Relaxed structures from a DFT study of the reaction MoCl4* → MoCl3* + Cl* (further dissociation; following MoCl5 → MoCl4* + Cl*; the grafted Mo is bonded to four W of the surface) on bare W(110)

They can include metastable forms and reference structures, such as a clean host or a free molecule. Learned potentials proposed many of the starting structures, and made any amorphous part.

A slab (Cl5MoW64, net moment 0.5 μB), relaxed in r2SCAN+rVV10 with the first 32 atoms held:
70
Lattice="10.9511 0 0 -3.6504 10.3248 0 0 0 22.5" pbc="T T F"
W 0.913 1.291 6
W 3.65 1.291 6
W 6.388 1.291 6
W 9.126 1.291 6
W 0 3.872 6
W 2.738 3.872 6
W 5.475 3.872 6
W 8.213 3.872 6
W -0.913 6.453 6
W 1.825 6.453 6
W 4.563 6.453 6
W 7.301 6.453 6
W -1.825 9.034 6
W 0.913 9.034 6
W 3.65 9.034 6
W 6.388 9.034 6
W 0 0 8.235
W 2.738 0 8.235
W 5.476 0 8.235
W 8.213 0 8.235
W -0.913 2.581 8.235
W 1.825 2.581 8.235
W 4.563 2.581 8.235
W 7.301 2.581 8.235
W -1.825 5.162 8.235
W 0.913 5.162 8.235
W 3.65 5.162 8.235
W 6.388 5.162 8.235
W -2.738 7.744 8.235
W 0 7.744 8.235
W 2.738 7.744 8.235
W 5.475 7.744 8.235
W 0.913 1.295 10.483
W 3.638 1.296 10.488
W 6.375 1.28 10.456
W 9.129 1.282 10.47
W -0.006 3.88 10.49
W 2.749 3.873 10.487
W 5.479 3.856 10.483
W 8.21 3.891 10.477
W 1.826 6.447 10.471
W -0.905 6.453 10.47
W 4.558 6.457 10.476
W 7.313 6.461 10.466
W -1.826 9.042 10.489
W 0.905 9.035 10.478
W 3.655 9.028 10.467
W 6.373 9.038 10.465
W 7.294 2.561 12.632
W 10.031 2.575 12.62
W 0.909 5.157 12.632
W 3.606 5.214 12.647
W 6.382 5.185 12.636
W -2.729 7.747 12.596
W -0.006 7.737 12.627
W 2.718 7.763 12.627
W 5.458 7.781 12.645
W 1.816 10.315 12.598
W 1.802 2.589 12.667
W 4.562 2.576 12.743
W -3.649 10.322 12.659
W -0.873 10.286 12.665
W 4.594 10.31 12.656
W -1.822 5.177 12.772
Cl 1.505 0.882 14.594
Mo 6.816 3.843 14.731
Cl 8.293 1.744 14.827
Cl 5.313 5.913 14.813
Cl 4.792 2.601 15.254
Cl 8.839 5.096 15.268

A slab (Cl5MoW64, net moment 0.2 μB), relaxed in r2SCAN+rVV10 with the first 32 atoms held:
70
Lattice="10.9511 0 0 -3.6504 10.3248 0 0 0 22.5" pbc="T T F"
W 0.913 1.291 6
W 3.65 1.291 6
W 6.388 1.291 6
W 9.126 1.291 6
W 0 3.872 6
W 2.738 3.872 6
W 5.476 3.872 6
W 8.213 3.872 6
W -0.913 6.453 6
W 1.825 6.453 6
W 4.563 6.453 6
W 7.301 6.453 6
W -1.825 9.034 6
W 0.913 9.034 6
W 3.65 9.034 6
W 6.388 9.034 6
W 0 0 8.235
W 2.738 0 8.235
W 5.476 0 8.235
W 8.213 0 8.235
W -0.913 2.581 8.235
W 1.825 2.581 8.235
W 4.563 2.581 8.235
W 7.301 2.581 8.235
W -1.825 5.162 8.235
W 0.913 5.162 8.235
W 3.65 5.162 8.235
W 6.388 5.162 8.235
W -2.738 7.744 8.235
W 0 7.744 8.235
W 2.738 7.744 8.235
W 5.476 7.744 8.235
W 0.908 1.295 10.475
W 3.663 1.297 10.484
W 6.393 1.297 10.452
W 9.131 1.286 10.469
W 0.007 3.875 10.473
W 2.749 3.868 10.485
W 5.477 3.874 10.488
W 8.213 3.877 10.49
W 7.305 6.444 10.488
W -0.898 6.451 10.466
W 1.814 6.459 10.488
W 4.559 6.451 10.473
W -1.832 9.019 10.463
W 0.9 9.028 10.486
W 3.654 9.029 10.477
W 6.38 9.034 10.464
W 5.499 0.02 12.63
W -0.898 2.559 12.628
W 7.328 2.567 12.627
W -1.797 5.147 12.649
W 0.899 5.146 12.633
W 3.655 5.165 12.635
W 5.515 7.734 12.631
W 8.205 7.74 12.599
W -0.925 10.306 12.625
W 8.259 0.01 12.655
W 1.771 2.603 12.664
W 6.343 5.197 12.665
W 2.806 7.722 12.662
W 7.266 10.32 12.665
W 4.558 2.585 12.751
W -0.009 7.727 12.756
Cl 7.636 4.261 14.565
Cl 1.649 0.814 14.748
Mo 0.454 10.306 14.704
Cl 2.901 9.472 14.758
Cl 4.608 2.305 15.256
Cl -0.098 7.998 15.252

A slab (Cl5MoW64), relaxed in r2SCAN+rVV10 with the first 32 atoms held:
70
Lattice="10.9511 0 0 -3.6504 10.3248 0 0 0 22.5" pbc="T T F"
W 0.913 1.291 6
W 3.65 1.291 6
W 6.388 1.291 6
W 9.126 1.291 6
W 0 3.872 6
W 2.738 3.872 6
W 5.476 3.872 6
W 8.213 3.872 6
W -0.913 6.453 6
W 1.825 6.453 6
W 4.563 6.453 6
W 7.301 6.453 6
W -1.825 9.034 6
W 0.913 9.034 6
W 3.65 9.034 6
W 6.388 9.034 6
W 0 0 8.235
W 2.738 0 8.235
W 5.476 0 8.235
W 8.213 0 8.235
W -0.913 2.581 8.235
W 1.825 2.581 8.235
W 4.563 2.581 8.235
W 7.301 2.581 8.235
W -1.825 5.162 8.235
W 0.913 5.162 8.235
W 3.65 5.162 8.235
W 6.388 5.162 8.235
W -2.738 7.744 8.235
W 0 7.744 8.235
W 2.738 7.744 8.235
W 5.476 7.744 8.235
W 0.908 1.294 10.475
W 3.664 1.297 10.484
W 6.393 1.297 10.452
W 9.131 1.286 10.469
W 0.007 3.875 10.472
W 2.749 3.868 10.485
W 5.477 3.874 10.488
W 8.213 3.877 10.49
W 7.306 6.444 10.489
W -0.898 6.45 10.466
W 1.814 6.459 10.488
W 4.559 6.451 10.473
W -1.832 9.02 10.463
W 0.9 9.028 10.486
W 3.654 9.029 10.477
W 6.38 9.034 10.464
W 5.499 0.02 12.631
W -0.898 2.559 12.628
W 7.328 2.567 12.627
W -1.797 5.148 12.649
W 0.899 5.146 12.633
W 3.655 5.166 12.635
W 5.514 7.734 12.63
W 8.205 7.741 12.599
W -0.925 10.306 12.625
W 8.258 0.011 12.656
W 1.77 2.603 12.664
W 6.343 5.197 12.665
W 2.806 7.722 12.662
W 7.265 10.32 12.666
W 4.557 2.586 12.751
W -0.009 7.727 12.756
Cl 7.637 4.261 14.565
Cl 1.648 0.816 14.747
Mo 0.455 10.304 14.702
Cl 2.903 9.47 14.757
Cl 4.605 2.304 15.255
Cl -0.097 7.995 15.251

A slab (Cl5MoW64), relaxed in r2SCAN+rVV10 with the first 32 atoms held:
70
Lattice="10.9511 0 0 -3.6504 10.3248 0 0 0 22.5" pbc="T T F"
W 0.913 1.291 6
W 3.65 1.291 6
W 6.388 1.291 6
W 9.126 1.291 6
W 0 3.872 6
W 2.738 3.872 6
W 5.476 3.872 6
W 8.213 3.872 6
W -0.913 6.453 6
W 1.825 6.453 6
W 4.563 6.453 6
W 7.301 6.453 6
W -1.825 9.034 6
W 0.913 9.034 6
W 3.65 9.034 6
W 6.388 9.034 6
W 0 0 8.235
W 2.738 0 8.235
W 5.476 0 8.235
W 8.213 0 8.235
W -0.913 2.581 8.235
W 1.825 2.581 8.235
W 4.563 2.581 8.235
W 7.301 2.581 8.235
W -1.825 5.162 8.235
W 0.913 5.162 8.235
W 3.65 5.162 8.235
W 6.388 5.162 8.235
W -2.738 7.744 8.235
W 0 7.744 8.235
W 2.738 7.744 8.235
W 5.476 7.744 8.235
W 6.408 1.313 10.427
W 0.914 1.29 10.479
W 3.656 1.293 10.503
W 9.128 1.296 10.459
W 0.006 3.881 10.477
W 2.752 3.876 10.475
W 5.476 3.874 10.488
W 8.219 3.881 10.489
W 7.301 6.447 10.482
W -0.904 6.454 10.467
W 1.808 6.461 10.481
W 4.554 6.452 10.48
W -1.834 9.025 10.469
W 0.884 9.019 10.472
W 3.65 9.024 10.489
W 6.368 9.03 10.463
W 5.536 0.032 12.59
W 10.915 0.005 12.647
W 7.325 2.531 12.631
W 10.031 2.575 12.624
W 3.638 5.144 12.624
W -1.801 5.161 12.646
W 0.904 5.16 12.628
W -2.743 7.761 12.596
W 8.24 0.032 12.693
W 1.771 2.619 12.665
W 6.324 5.194 12.655
W 5.533 7.7 12.655
W 2.759 7.753 12.69
W -0.946 10.314 12.717
W 4.531 2.56 12.76
W 0.011 7.768 12.753
Cl 7.609 4.247 14.548
Cl 1.308 0.966 14.604
Cl 4.322 8.598 14.595
Mo 0.659 10.195 14.608
Cl 4.556 2.174 15.29
Cl 0.381 7.895 15.275

A slab (Cl5MoW64), relaxed in r2SCAN+rVV10 with the first 32 atoms held:
70
Lattice="10.9511 0 0 -3.6504 10.3248 0 0 0 22.5" pbc="T T F"
W 0.913 1.291 6
W 3.65 1.291 6
W 6.388 1.291 6
W 9.126 1.291 6
W 0 3.872 6
W 2.738 3.872 6
W 5.476 3.872 6
W 8.213 3.872 6
W -0.913 6.453 6
W 1.825 6.453 6
W 4.563 6.453 6
W 7.301 6.453 6
W -1.825 9.034 6
W 0.913 9.034 6
W 3.65 9.034 6
W 6.388 9.034 6
W 0 0 8.235
W 2.738 0 8.235
W 5.476 0 8.235
W 8.213 0 8.235
W -0.913 2.581 8.235
W 1.825 2.581 8.235
W 4.563 2.581 8.235
W 7.301 2.581 8.235
W -1.825 5.162 8.235
W 0.913 5.162 8.235
W 3.65 5.162 8.235
W 6.388 5.162 8.235
W -2.738 7.744 8.235
W 0 7.744 8.235
W 2.738 7.744 8.235
W 5.476 7.744 8.235
W -1.844 9.003 10.439
W 0.914 1.299 10.485
W 3.68 1.306 10.469
W 6.397 1.291 10.459
W 9.142 1.294 10.46
W 0.011 3.875 10.48
W 2.757 3.867 10.477
W 5.481 3.871 10.485
W 8.22 3.875 10.485
W 4.56 6.445 10.477
W 7.299 6.441 10.487
W -0.897 6.451 10.469
W 1.811 6.452 10.478
W 0.906 9.031 10.506
W 3.649 9.034 10.481
W 6.382 9.026 10.457
W 8.258 0.005 12.643
W 7.337 2.545 12.626
W 10.032 2.59 12.648
W -1.78 5.152 12.647
W 0.916 5.167 12.621
W 3.654 5.155 12.63
W 5.536 7.715 12.639
W -2.738 7.769 12.596
W -0.963 10.301 12.587
W 5.523 0.003 12.722
W 1.813 2.571 12.686
W 4.542 2.555 12.74
W 6.349 5.188 12.656
W 2.801 7.701 12.658
W 7.281 10.301 12.686
W 0.017 7.759 12.775
Mo 3.909 0.118 14.609
Cl 0.251 1.732 14.625
Cl 7.62 4.259 14.569
Cl 3.303 9.321 14.594
Cl 4.231 2.418 15.268
Cl -0.005 8.151 15.301

A slab (Cl5MoW64), relaxed in r2SCAN+rVV10 with the first 32 atoms held:
70
Lattice="10.9511 0 0 -3.6504 10.3248 0 0 0 22.5" pbc="T T F"
W 0.913 1.291 6
W 3.65 1.291 6
W 6.388 1.291 6
W 9.126 1.291 6
W 0 3.872 6
W 2.738 3.872 6
W 5.476 3.872 6
W 8.213 3.872 6
W -0.913 6.453 6
W 1.825 6.453 6
W 4.563 6.453 6
W 7.301 6.453 6
W -1.825 9.034 6
W 0.913 9.034 6
W 3.65 9.034 6
W 6.388 9.034 6
W 0 0 8.235
W 2.738 0 8.235
W 5.476 0 8.235
W 8.213 0 8.235
W -0.913 2.581 8.235
W 1.825 2.581 8.235
W 4.563 2.581 8.235
W 7.301 2.581 8.235
W -1.825 5.162 8.235
W 0.913 5.162 8.235
W 3.65 5.162 8.235
W 6.388 5.162 8.235
W -2.738 7.744 8.235
W 0 7.744 8.235
W 2.738 7.744 8.235
W 5.476 7.744 8.235
W -1.846 8.995 10.429
W 0.908 1.305 10.467
W 3.68 1.31 10.473
W 6.399 1.287 10.465
W 9.141 1.302 10.456
W 0.011 3.875 10.48
W 2.741 3.867 10.485
W 5.485 3.871 10.481
W 8.219 3.877 10.482
W 4.549 6.445 10.47
W 7.293 6.443 10.492
W -0.901 6.452 10.467
W 1.806 6.456 10.473
W 0.907 9.033 10.499
W 3.649 9.03 10.485
W 6.377 9.035 10.481
W -1.002 10.303 12.541
W -0.846 2.528 12.629
W 0.909 5.177 12.625
W 3.659 5.188 12.609
W 6.344 5.176 12.644
W -2.692 7.705 12.608
W 5.491 0.033 12.747
W 8.218 0.063 12.65
W 4.579 2.547 12.71
W 1.817 2.611 12.72
W 7.328 2.573 12.651
W -1.798 5.155 12.658
W 2.792 7.743 12.654
W 5.518 7.709 12.688
W 7.243 10.318 12.681
W 0.019 7.772 12.769
Mo 3.735 0.285 14.585
Cl 7.642 4.27 14.576
Cl 7.019 8.593 14.591
Cl 3.27 9.359 14.582
Cl 3.291 2.636 14.955
Cl 0.039 8.308 15.304

A slab (Cl5MoW64), relaxed in r2SCAN+rVV10 with the first 32 atoms held:
70
Lattice="10.9511 0 0 -3.6504 10.3248 0 0 0 22.5" pbc="T T F"
W 0.913 1.291 6
W 3.65 1.291 6
W 6.388 1.291 6
W 9.126 1.291 6
W 0 3.872 6
W 2.738 3.872 6
W 5.476 3.872 6
W 8.213 3.872 6
W -0.913 6.453 6
W 1.825 6.453 6
W 4.563 6.453 6
W 7.301 6.453 6
W -1.825 9.034 6
W 0.913 9.034 6
W 3.65 9.034 6
W 6.388 9.034 6
W 0 0 8.235
W 2.738 0 8.235
W 5.476 0 8.235
W 8.213 0 8.235
W -0.913 2.581 8.235
W 1.825 2.581 8.235
W 4.563 2.581 8.235
W 7.301 2.581 8.235
W -1.825 5.162 8.235
W 0.913 5.162 8.235
W 3.65 5.162 8.235
W 6.388 5.162 8.235
W -2.738 7.744 8.235
W 0 7.744 8.235
W 2.738 7.744 8.235
W 5.476 7.744 8.235
W 0.921 1.282 10.48
W 3.66 1.271 10.483
W 6.376 1.294 10.477
W 9.122 1.283 10.472
W 0.004 3.863 10.455
W 2.749 3.879 10.483
W 5.481 3.899 10.46
W 8.218 3.869 10.483
W -0.891 6.445 10.479
W 1.842 6.447 10.499
W 4.56 6.466 10.466
W 7.313 6.452 10.481
W -1.837 9.018 10.462
W 0.904 9.025 10.5
W 3.644 9.046 10.473
W 6.381 9.036 10.465
W 8.24 0.012 12.623
W -0.891 2.585 12.604
W 1.792 2.576 12.644
W 7.357 2.574 12.639
W 6.36 5.226 12.612
W -2.728 7.741 12.613
W 2.787 7.7 12.641
W 5.47 7.743 12.625
W 4.592 2.591 12.659
W -1.811 5.148 12.67
W 0.893 5.085 12.662
W 3.689 5.107 12.735
W -0.053 7.748 12.668
W -0.887 10.26 12.704
W 7.284 10.317 12.654
W 5.488 0.013 12.766
Cl 1.3 6.806 14.535
Mo 3.983 1.131 14.612
Cl 7.59 4.293 14.57
Cl 1.508 1.058 14.758
Cl 4.037 3.817 14.976
Cl 2.321 10.318 15.291

A slab (Cl5MoW64), relaxed in r2SCAN+rVV10 with the first 32 atoms held:
70
Lattice="10.9511 0 0 -3.6504 10.3248 0 0 0 22.5" pbc="T T F"
W 0.913 1.291 6
W 3.65 1.291 6
W 6.388 1.291 6
W 9.126 1.291 6
W 0 3.872 6
W 2.738 3.872 6
W 5.476 3.872 6
W 8.213 3.872 6
W -0.913 6.453 6
W 1.825 6.453 6
W 4.563 6.453 6
W 7.301 6.453 6
W -1.825 9.034 6
W 0.913 9.034 6
W 3.65 9.034 6
W 6.388 9.034 6
W 0 0 8.235
W 2.738 0 8.235
W 5.476 0 8.235
W 8.213 0 8.235
W -0.913 2.581 8.235
W 1.825 2.581 8.235
W 4.563 2.581 8.235
W 7.301 2.581 8.235
W -1.825 5.162 8.235
W 0.913 5.162 8.235
W 3.65 5.162 8.235
W 6.388 5.162 8.235
W -2.738 7.744 8.235
W 0 7.744 8.235
W 2.738 7.744 8.235
W 5.476 7.744 8.235
W 0.917 1.282 10.473
W 3.661 1.273 10.484
W 6.378 1.291 10.475
W 9.123 1.281 10.468
W 0 3.874 10.469
W 2.753 3.876 10.475
W 5.481 3.898 10.465
W 8.219 3.863 10.483
W 7.32 6.445 10.506
W -0.903 6.451 10.491
W 1.84 6.45 10.48
W 4.562 6.461 10.463
W -1.839 9.019 10.464
W 0.909 9.031 10.477
W 3.64 9.039 10.479
W 6.383 9.033 10.463
W 8.246 0.013 12.618
W -0.889 2.591 12.604
W 7.355 2.575 12.633
W 0.942 5.076 12.619
W 6.344 5.223 12.606
W 2.749 7.697 12.614
W 5.478 7.744 12.628
W 8.165 7.79 12.639
W 1.79 2.551 12.654
W 4.598 2.589 12.656
W 3.633 5.141 12.732
W 0.037 7.697 12.653
W -0.876 10.273 12.675
W 7.295 10.323 12.659
W -1.781 5.133 12.762
W 1.832 10.321 12.772
Mo 3.971 1.129 14.6
Cl 7.53 4.235 14.567
Cl -1.472 6.946 14.582
Cl 1.498 1.064 14.771
Cl 4.068 3.799 14.956
Cl 2.301 10.309 15.304

A slab (Cl5MoW64), relaxed in r2SCAN+rVV10 with the first 32 atoms held:
70
Lattice="10.9511 0 0 -3.6504 10.3248 0 0 0 22.5" pbc="T T F"
W 0.913 1.291 6
W 3.65 1.291 6
W 6.388 1.291 6
W 9.126 1.291 6
W 0 3.872 6
W 2.738 3.872 6
W 5.476 3.872 6
W 8.213 3.872 6
W -0.913 6.453 6
W 1.825 6.453 6
W 4.563 6.453 6
W 7.301 6.453 6
W -1.825 9.034 6
W 0.913 9.034 6
W 3.65 9.034 6
W 6.388 9.034 6
W 0 0 8.235
W 2.738 0 8.235
W 5.476 0 8.235
W 8.213 0 8.235
W -0.913 2.581 8.235
W 1.825 2.581 8.235
W 4.563 2.581 8.235
W 7.301 2.581 8.235
W -1.825 5.162 8.235
W 0.913 5.162 8.235
W 3.65 5.162 8.235
W 6.388 5.162 8.235
W -2.738 7.744 8.235
W 0 7.744 8.235
W 2.738 7.744 8.235
W 5.476 7.744 8.235
W 0.923 1.285 10.48
W 3.654 1.294 10.477
W 6.402 1.306 10.464
W 9.131 1.292 10.463
W 0.001 3.863 10.463
W 2.723 3.875 10.48
W 5.466 3.874 10.491
W 8.194 3.88 10.507
W -0.918 6.426 10.465
W 1.81 6.448 10.475
W 4.563 6.451 10.469
W 7.295 6.462 10.483
W -1.815 9.034 10.475
W 3.646 9.043 10.473
W 6.391 9.043 10.468
W 0.902 9.052 10.484
W 7.349 2.534 12.639
W 1.814 2.628 12.614
W 10.036 2.58 12.628
W -1.781 5.101 12.606
W 3.621 5.249 12.62
W 5.453 7.734 12.604
W 8.16 7.75 12.634
W 7.268 10.311 12.618
W 8.219 0.002 12.66
W 5.439 0.052 12.675
W 4.526 2.628 12.653
W 0.931 5.184 12.732
W -0.035 7.736 12.656
W 2.773 7.774 12.655
W 2.731 0.004 12.773
W 6.344 5.192 12.763
Cl 6.035 3.378 14.582
Cl 7.984 6.09 14.567
Mo 0.592 9.195 14.599
Cl 3.066 9.264 14.77
Cl 0.498 6.525 14.957
Cl 2.265 0.019 15.305
